Relaxed structures: Fm-3m MgO(100) on Pnma SrHfO3(101)

8 cells of MgO(100) on 1 of SrHfO3(101), with [010] along [010]; the film is strained by −2.5% and −2.7% in the plane and +1.7% along its normal. The learned potential PET-MAD placed the film on the substrate, for up to three pairs of terminations. DFT then relaxed up to 6 Å on each side of the interface, with the rest of the substrate held and the rest of the film rigid, and the same atoms of each slab alone.

The interface (20 Hf, 72 Mg, 132 O and 20 Sr atoms), relaxed in r2SCAN+rVV10:
244
Lattice="8.1463 0 0 0 8.1603 0 0 0 51.2" pbc="T T F"
Sr 2.037 1.662 6.833
O 4.404 4.155 6.77
O 7.814 4.157 6.77
O 0.35 7.925 6.752
O 3.724 7.921 6.753
Sr 6.114 2.28 6.938
Sr 2.039 6.154 6.856
Sr 6.109 6.026 6.973
O 6.109 0.256 8.41
O 0.375 1.985 8.598
O 3.699 1.984 8.596
O 2.037 4.456 8.615
Hf 0.017 4.028 8.769
Hf 4.056 4.027 8.769
Hf 4.098 8.105 8.756
Hf 8.12 8.104 8.756
O 6.11 3.628 9.032
O 4.446 6.067 8.996
O 7.775 6.067 8.995
O 2.037 7.806 9.085
Sr 2.037 1.916 10.731
O 4.371 0.189 10.84
O 7.851 0.189 10.84
Sr 2.037 5.955 10.796
O 0.295 3.792 10.854
O 3.781 3.791 10.854
Sr 6.11 6.191 10.938
Sr 6.111 2.067 10.978
O 6.11 4.264 12.549
O 0.291 6.082 12.626
O 3.782 6.082 12.626
O 2.037 0.296 12.661
Hf 0 4.043 12.883
Hf 4.073 4.043 12.883
Hf 0 8.123 12.883
Hf 4.073 8.123 12.883
O 4.364 2.003 13.141
O 7.855 2.003 13.141
O 6.11 7.789 13.105
O 2.037 3.822 13.217
Sr 2.037 1.888 14.845
Sr 2.037 6.01 14.802
O 4.364 4.306 14.923
O 7.855 4.306 14.923
O 0.291 7.872 14.923
O 3.782 7.872 14.923
Sr 6.11 2.13 15.002
Sr 6.11 6.168 15.044
O 6.11 0.196 16.629
O 0.291 2.014 16.706
O 3.782 2.014 16.706
O 2.037 4.389 16.741
Hf 0 4.055 16.963
Hf 4.073 4.055 16.963
Hf 0 8.135 16.963
Hf 4.073 8.135 16.963
O 6.11 3.722 17.185
O 4.364 6.096 17.221
O 7.855 6.096 17.221
O 2.037 7.914 17.297
Sr 2.037 1.943 18.883
Sr 2.037 5.981 18.925
O 4.364 0.239 19.003
O 7.855 0.239 19.003
O 0.291 3.804 19.003
O 3.782 3.804 19.003
Sr 6.11 2.1 19.124
Sr 6.11 6.223 19.082
O 6.11 4.324 20.71
O 2.037 0.359 20.833
O 0.327 6.107 20.811
O 3.748 6.107 20.808
Hf 0.006 4.056 21.035
Hf 4.067 4.057 21.035
Hf 0 8.154 21.033
Hf 4.074 8.154 21.033
O 4.42 2.028 21.294
O 7.8 2.028 21.291
O 6.11 7.766 21.273
O 2.037 3.798 21.402
O 4.339 4.309 23.072
O 7.879 4.304 23.073
Sr 2.038 6.035 23.076
O 0.27 7.966 23.077
O 3.805 7.961 23.077
Sr 2.038 1.935 23.158
Sr 6.112 2.096 23.245
Sr 6.109 6.143 23.257
O 2.037 4.097 24.924
O 6.11 0.029 24.969
O 0.025 2.038 25
O 4.048 2.038 24.991
Hf 4.079 4.09 25.063
Hf 8.141 4.091 25.063
Hf 0.027 8.14 25.072
Hf 4.047 8.14 25.071
O 4.108 6.118 25.249
O 8.112 6.118 25.249
O 2.037 0.012 25.291
O 6.11 4.02 25.258
O 4.091 0.014 27.274
O 8.129 0.014 27.274
O 0.021 4.063 27.264
O 4.053 4.063 27.263
Mg 0.002 2.039 27.404
Mg 4.072 2.039 27.409
Mg 2.037 4.083 27.443
Mg 6.11 4.077 27.371
Mg 4.076 6.118 27.381
Mg 8.145 6.118 27.381
Mg 2.037 8.158 27.389
Mg 6.11 8.157 27.422
O 2.038 2.05 27.533
O 6.11 2.031 27.529
O 2.037 6.111 27.546
O 6.11 6.122 27.546
O 2.038 0.001 29.567
O 6.11 0 29.576
O 0.001 2.04 29.57
Mg 2.037 2.037 29.562
O 4.074 2.04 29.571
Mg 6.111 2.041 29.558
O 2.037 4.078 29.578
Mg 4.077 4.081 29.607
O 6.11 4.077 29.566
Mg 8.144 4.081 29.606
O 0.001 6.119 29.573
Mg 2.037 6.122 29.561
O 4.074 6.119 29.574
Mg 6.111 6.116 29.558
Mg 0.001 8.158 29.602
Mg 4.074 8.157 29.602
O 0.001 0 31.709
Mg 2.037 0 31.711
O 4.073 0 31.71
Mg 6.111 -0.001 31.71
Mg 0.001 2.039 31.711
O 2.038 2.039 31.714
Mg 4.074 2.039 31.711
O 6.111 2.04 31.714
O 0 4.079 31.71
Mg 2.037 4.08 31.712
O 4.074 4.079 31.711
Mg 6.111 4.079 31.712
Mg 0.001 6.12 31.71
O 2.037 6.12 31.715
Mg 4.074 6.12 31.711
O 6.111 6.119 31.715
Mg 0.001 0 33.845
O 2.038 0 33.845
Mg 4.074 0 33.845
O 6.111 0 33.845
O 0.001 2.04 33.845
Mg 2.038 2.04 33.845
O 4.074 2.04 33.845
Mg 6.111 2.04 33.845
Mg 0.001 4.08 33.845
O 2.038 4.08 33.845
Mg 4.074 4.08 33.845
O 6.111 4.08 33.845
O 0.001 6.12 33.845
Mg 2.038 6.12 33.845
O 4.074 6.12 33.845
Mg 6.111 6.12 33.845
O 0.001 0 35.973
Mg 2.038 0 35.973
O 4.074 0 35.973
Mg 6.111 0 35.973
Mg 0.001 2.04 35.973
O 2.038 2.04 35.973
Mg 4.074 2.04 35.973
O 6.111 2.04 35.973
O 0.001 4.08 35.973
Mg 2.038 4.08 35.973
O 4.074 4.08 35.973
Mg 6.111 4.08 35.973
Mg 0.001 6.12 35.973
O 2.038 6.12 35.973
Mg 4.074 6.12 35.973
O 6.111 6.12 35.973
Mg 0.001 0 38.101
O 2.038 0 38.101
Mg 4.074 0 38.101
O 6.111 0 38.101
O 0.001 2.04 38.101
Mg 2.038 2.04 38.101
O 4.074 2.04 38.101
Mg 6.111 2.04 38.101
Mg 0.001 4.08 38.101
O 2.038 4.08 38.101
Mg 4.074 4.08 38.101
O 6.111 4.08 38.101
O 0.001 6.12 38.101
Mg 2.038 6.12 38.101
O 4.074 6.12 38.101
Mg 6.111 6.12 38.101
Mg 0 2.038 40.233
O 2.036 2.039 40.212
Mg 4.073 2.038 40.233
O 6.109 2.039 40.212
O 0 4.079 40.212
Mg 2.037 4.079 40.233
O 4.073 4.079 40.212
Mg 6.11 4.079 40.233
Mg 0 6.119 40.233
O 2.036 6.119 40.212
Mg 4.073 6.119 40.233
O 6.109 6.119 40.212
O 0 8.159 40.212
Mg 2.037 8.159 40.233
O 4.073 8.159 40.212
Mg 6.11 8.159 40.233
O 4.072 2.038 42.337
O 8.145 2.038 42.337
O 2.036 4.078 42.337
O 6.109 4.078 42.337
O 4.072 6.118 42.337
O 8.145 6.118 42.337
O 2.036 8.158 42.337
O 6.109 8.158 42.337
Mg 2.036 2.038 42.356
Mg 6.109 2.038 42.356
Mg -0.001 4.078 42.356
Mg 4.073 4.078 42.356
Mg 2.036 6.118 42.356
Mg 6.109 6.118 42.356
Mg -0.001 8.158 42.356
Mg 4.073 8.158 42.356
Mg -0.001 2.037 44.477
O 2.036 2.037 44.488
Mg 4.073 2.037 44.477
O 6.109 2.037 44.488
O 0 4.077 44.488
Mg 2.036 4.077 44.477
O 4.073 4.077 44.488
Mg 6.109 4.077 44.477
Mg -0.001 6.117 44.477
O 2.036 6.117 44.488
Mg 4.073 6.117 44.477
O 6.109 6.117 44.488
O 0 8.157 44.488
Mg 2.036 8.157 44.477
O 4.073 8.157 44.488
Mg 6.109 8.157 44.477

The strained slab of Fm-3m MgO(100) alone (72 Mg and 72 O atoms), relaxed in r2SCAN+rVV10:
144
Lattice="8.1463 0 0 0 8.1603 0 0 0 30.24" pbc="T T F"
O 0.003 0.006 6.564
Mg 2.039 0.006 6.602
O 4.076 0.006 6.564
Mg 6.112 0.006 6.602
Mg 0.003 2.046 6.602
O 2.039 2.046 6.564
Mg 4.076 2.046 6.602
O 6.112 2.046 6.564
O 0.003 4.086 6.564
Mg 2.039 4.086 6.602
O 4.076 4.086 6.564
Mg 6.112 4.086 6.602
Mg 0.003 6.126 6.602
O 2.039 6.126 6.564
Mg 4.076 6.126 6.602
O 6.112 6.126 6.564
Mg 0.003 0.006 8.718
O 2.039 0.006 8.725
Mg 4.076 0.006 8.719
O 6.113 0.006 8.725
O 0.003 2.046 8.725
Mg 2.039 2.046 8.718
O 4.076 2.046 8.724
Mg 6.112 2.046 8.718
Mg 0.003 4.086 8.718
O 2.039 4.086 8.725
Mg 4.076 4.086 8.718
O 6.113 4.086 8.725
O 0.003 6.126 8.725
Mg 2.039 6.126 8.718
O 4.076 6.126 8.725
Mg 6.113 6.126 8.718
O 0.003 0.006 10.857
Mg 2.039 0.006 10.857
O 4.076 0.006 10.857
Mg 6.113 0.006 10.857
Mg 0.003 2.046 10.857
O 2.039 2.046 10.857
Mg 4.076 2.046 10.857
O 6.113 2.046 10.857
O 0.003 4.086 10.857
Mg 2.039 4.086 10.857
O 4.076 4.086 10.857
Mg 6.113 4.086 10.857
Mg 0.003 6.126 10.857
O 2.039 6.126 10.857
Mg 4.076 6.126 10.857
O 6.113 6.126 10.857
Mg 0.003 0.006 12.992
O 2.04 0.006 12.992
Mg 4.076 0.006 12.992
O 6.113 0.006 12.992
O 0.003 2.046 12.992
Mg 2.04 2.046 12.992
O 4.076 2.046 12.992
Mg 6.113 2.046 12.992
Mg 0.003 4.086 12.992
O 2.04 4.086 12.992
Mg 4.076 4.086 12.992
O 6.113 4.086 12.992
O 0.003 6.127 12.992
Mg 2.04 6.127 12.992
O 4.076 6.127 12.992
Mg 6.113 6.127 12.992
O 0.003 0.006 15.12
Mg 2.04 0.006 15.12
O 4.076 0.006 15.12
Mg 6.113 0.006 15.12
Mg 0.003 2.046 15.12
O 2.04 2.046 15.12
Mg 4.076 2.046 15.12
O 6.113 2.046 15.12
O 0.003 4.086 15.12
Mg 2.04 4.086 15.12
O 4.076 4.086 15.12
Mg 6.113 4.086 15.12
Mg 0.003 6.127 15.12
O 2.04 6.127 15.12
Mg 4.076 6.127 15.12
O 6.113 6.127 15.12
Mg 0.003 0.006 17.248
O 2.04 0.006 17.248
Mg 4.076 0.006 17.248
O 6.113 0.006 17.248
O 0.003 2.046 17.248
Mg 2.04 2.046 17.248
O 4.076 2.046 17.248
Mg 6.113 2.046 17.248
Mg 0.003 4.086 17.248
O 2.04 4.086 17.248
Mg 4.076 4.086 17.248
O 6.113 4.086 17.248
O 0.003 6.127 17.248
Mg 2.04 6.127 17.248
O 4.076 6.127 17.248
Mg 6.113 6.127 17.248
O 0.002 0.005 19.359
Mg 2.039 0.005 19.379
O 4.075 0.005 19.359
Mg 6.112 0.005 19.379
Mg 0.002 2.045 19.379
O 2.038 2.045 19.359
Mg 4.075 2.045 19.379
O 6.112 2.045 19.359
O 0.002 4.085 19.359
Mg 2.039 4.085 19.379
O 4.075 4.085 19.359
Mg 6.112 4.085 19.379
Mg 0.002 6.125 19.379
O 2.038 6.125 19.359
Mg 4.075 6.125 19.379
O 6.112 6.125 19.359
Mg 0.002 0.004 21.503
O 2.038 0.004 21.484
Mg 4.075 0.004 21.503
O 6.111 0.004 21.484
O 0.001 2.044 21.484
Mg 2.038 2.044 21.503
O 4.074 2.044 21.484
Mg 6.111 2.044 21.503
Mg 0.002 4.084 21.503
O 2.038 4.084 21.484
Mg 4.075 4.084 21.503
O 6.111 4.084 21.484
O 0.001 6.124 21.484
Mg 2.038 6.124 21.503
O 4.074 6.124 21.484
Mg 6.111 6.124 21.503
O 0.002 0.003 23.635
Mg 2.038 0.003 23.624
O 4.075 0.003 23.635
Mg 6.111 0.003 23.624
Mg 0.002 2.043 23.624
O 2.038 2.043 23.635
Mg 4.075 2.043 23.624
O 6.112 2.043 23.635
O 0.002 4.083 23.635
Mg 2.038 4.083 23.624
O 4.075 4.083 23.635
Mg 6.111 4.083 23.624
Mg 0.002 6.123 23.624
O 2.038 6.123 23.635
Mg 4.075 6.123 23.624
O 6.112 6.123 23.635

The interface (20 Hf, 72 Mg, 132 O and 20 Sr atoms), relaxed in r2SCAN+rVV10:
244
Lattice="8.1463 0 0 0 8.1603 0 0 0 51.84" pbc="T T F"
O 6.111 3.982 6.811
O 2.037 0.073 6.934
O 0.072 6.059 6.955
O 4.006 6.058 6.955
Hf 4.13 4.045 7.16
Hf 8.091 4.046 7.16
Hf 0.029 8.074 7.183
Hf 4.044 8.074 7.182
O 2.039 3.952 7.325
O 4.126 1.976 7.372
O 8.099 1.977 7.375
O 6.112 8.07 7.364
Sr 2.036 1.947 8.921
Sr 2.036 5.99 8.895
Sr 6.109 2.038 9.008
O 4.376 4.257 9.1
O 7.848 4.259 9.101
Sr 6.109 6.175 9.102
O 0.27 7.828 9.117
O 3.805 7.829 9.116
O 6.11 0.182 10.787
O 0.314 1.991 10.894
O 3.76 1.991 10.893
O 2.037 4.387 10.901
Hf 4.076 4.023 11.152
Hf 8.142 4.024 11.153
Hf 4.075 8.119 11.157
Hf 8.142 8.12 11.157
O 6.11 3.697 11.365
O 4.364 6.071 11.4
O 7.855 6.071 11.4
O 2.037 7.889 11.477
Sr 2.037 1.918 13.062
Sr 2.037 5.955 13.105
O 4.364 0.214 13.183
O 7.855 0.214 13.183
O 0.291 3.779 13.183
O 3.782 3.779 13.183
Sr 6.11 2.075 13.304
Sr 6.11 6.198 13.262
O 6.11 4.264 14.889
O 2.037 0.296 15.001
O 0.291 6.082 14.966
O 3.782 6.082 14.966
Hf 0 4.043 15.223
Hf 4.073 4.043 15.223
Hf 0 8.123 15.223
Hf 4.073 8.123 15.223
O 6.11 7.789 15.445
O 4.364 2.003 15.48
O 7.855 2.003 15.48
O 2.037 3.822 15.557
Sr 2.037 6.01 17.142
Sr 2.037 1.888 17.185
Sr 6.11 2.13 17.342
O 4.364 4.306 17.263
O 7.855 4.306 17.263
O 0.291 7.872 17.263
O 3.782 7.872 17.263
Sr 6.11 6.168 17.384
O 6.11 0.196 18.969
O 0.291 2.014 19.046
O 3.782 2.014 19.046
O 2.037 4.389 19.081
Hf 0 4.055 19.303
Hf 4.073 4.055 19.303
Hf 0 8.135 19.303
Hf 4.073 8.135 19.303
O 6.11 3.722 19.525
O 4.364 6.096 19.561
O 7.855 6.096 19.561
O 2.037 7.914 19.637
Sr 2.037 1.981 21.234
Sr 2.035 5.951 21.25
O 4.367 0.215 21.343
O 7.852 0.212 21.342
O 0.262 3.854 21.346
O 3.811 3.851 21.347
Sr 6.11 2.075 21.44
Sr 6.112 6.203 21.386
O 2.037 0.384 23.194
O 6.109 4.435 23.191
O 0.377 6.107 23.201
O 3.694 6.107 23.198
Hf 0.002 4.023 23.435
Hf 4.071 4.024 23.434
Hf 0.014 8.115 23.392
Hf 4.06 8.113 23.391
O 4.465 2.026 23.539
O 7.748 2.026 23.53
O 2.036 3.704 23.625
O 6.109 7.759 23.588
Sr 2.037 5.927 25.219
Sr 6.113 1.655 25.338
Sr 2.046 1.793 25.263
Sr 6.109 5.92 25.289
O 0.163 0.032 25.437
O 3.907 0.023 25.437
O 4.159 4.372 25.443
O 8.055 4.368 25.444
Mg 0.026 0.193 27.546
Mg 4.044 0.191 27.546
Mg 4.081 4.31 27.527
Mg 8.134 4.309 27.527
O 6.108 0.261 27.743
O 4.071 2.264 27.824
O 8.143 2.264 27.829
O 2.034 4.345 27.82
O 2.035 0.262 27.909
O 6.107 4.347 27.895
O 4.074 6.349 27.93
O 8.141 6.35 27.928
Mg 2.034 2.312 28.166
Mg 6.107 2.309 28.167
Mg 2.034 6.372 28.18
Mg 6.108 6.388 28.187
Mg 2.034 0.252 30.117
O 2.034 2.295 30.133
Mg 4.07 2.284 30.13
O 6.107 2.284 30.129
Mg 8.145 2.284 30.129
Mg 2.034 4.332 30.14
Mg 6.107 4.333 30.121
O 2.034 6.367 30.149
Mg 4.07 6.362 30.122
Mg 8.145 6.362 30.122
O 4.079 0.25 30.152
O 8.136 0.25 30.152
Mg 6.108 0.253 30.163
O 0 4.318 30.16
O 4.069 4.317 30.16
O 6.108 6.38 30.15
Mg 0 0.247 32.267
Mg 4.068 0.247 32.267
O 2.034 0.251 32.271
O 6.107 0.251 32.279
Mg 2.034 2.289 32.289
O 4.072 2.287 32.274
Mg 6.108 2.292 32.293
O 8.143 2.287 32.274
O 2.034 4.328 32.278
Mg 4.071 4.328 32.265
O 6.107 4.328 32.273
Mg 8.144 4.328 32.265
Mg 2.034 6.37 32.287
O 4.071 6.369 32.275
Mg 6.108 6.367 32.29
O 8.144 6.369 32.275
Mg 2.034 0.249 34.41
O 4.071 0.249 34.41
Mg 6.108 0.249 34.41
O 8.144 0.249 34.41
O 2.034 2.289 34.41
Mg 4.071 2.289 34.41
O 6.108 2.289 34.41
Mg 8.144 2.289 34.41
Mg 2.034 4.329 34.41
O 4.071 4.329 34.41
Mg 6.108 4.329 34.41
O 8.144 4.329 34.41
O 2.034 6.369 34.41
Mg 4.071 6.369 34.41
O 6.108 6.369 34.41
Mg 8.144 6.369 34.41
O 2.034 0.249 36.538
Mg 4.071 0.249 36.538
O 6.108 0.249 36.538
Mg 8.144 0.249 36.538
Mg 2.034 2.289 36.538
O 4.071 2.289 36.538
Mg 6.108 2.289 36.538
O 8.144 2.289 36.538
O 2.034 4.329 36.538
Mg 4.071 4.329 36.538
O 6.108 4.329 36.538
Mg 8.144 4.329 36.538
Mg 2.034 6.369 36.538
O 4.071 6.369 36.538
Mg 6.108 6.369 36.538
O 8.144 6.369 36.538
Mg 2.034 0.249 38.666
O 4.071 0.249 38.666
Mg 6.108 0.249 38.666
O 8.144 0.249 38.666
O 2.034 2.289 38.666
Mg 4.071 2.289 38.666
O 6.108 2.289 38.666
Mg 8.144 2.289 38.666
Mg 2.034 4.329 38.666
O 4.071 4.329 38.666
Mg 6.108 4.329 38.666
O 8.144 4.329 38.666
O 2.034 6.369 38.666
Mg 4.071 6.369 38.666
O 6.108 6.369 38.666
Mg 8.144 6.369 38.666
O 2.033 0.248 40.778
Mg 4.07 0.248 40.798
O 6.106 0.248 40.778
Mg 8.143 0.248 40.798
Mg 2.034 2.288 40.798
O 4.07 2.288 40.778
Mg 6.107 2.288 40.798
O 8.143 2.288 40.778
O 2.033 4.328 40.778
Mg 4.07 4.328 40.798
O 6.106 4.328 40.778
Mg 8.143 4.328 40.798
Mg 2.034 6.368 40.798
O 4.07 6.368 40.778
Mg 6.107 6.368 40.798
O 8.143 6.368 40.778
Mg 2.033 0.247 42.922
O 4.069 0.247 42.902
Mg 6.106 0.247 42.922
O 8.142 0.247 42.902
O 2.033 2.287 42.902
Mg 4.069 2.287 42.922
O 6.106 2.287 42.902
Mg 8.143 2.287 42.922
Mg 2.033 4.327 42.922
O 4.069 4.327 42.902
Mg 6.106 4.327 42.922
O 8.142 4.327 42.902
O 2.033 6.367 42.902
Mg 4.069 6.367 42.922
O 6.106 6.367 42.902
Mg 8.143 6.367 42.922
Mg 4.07 0.245 45.042
Mg 8.143 0.245 45.042
Mg 2.033 2.286 45.042
Mg 6.106 2.286 45.042
Mg 4.07 4.326 45.042
Mg 8.143 4.326 45.042
Mg 2.033 6.366 45.042
Mg 6.106 6.366 45.042
O 2.033 0.246 45.053
O 6.106 0.246 45.053
O 4.07 2.286 45.053
O 8.143 2.286 45.053
O 2.033 4.326 45.053
O 6.106 4.326 45.053
O 4.07 6.366 45.053
O 8.143 6.366 45.053
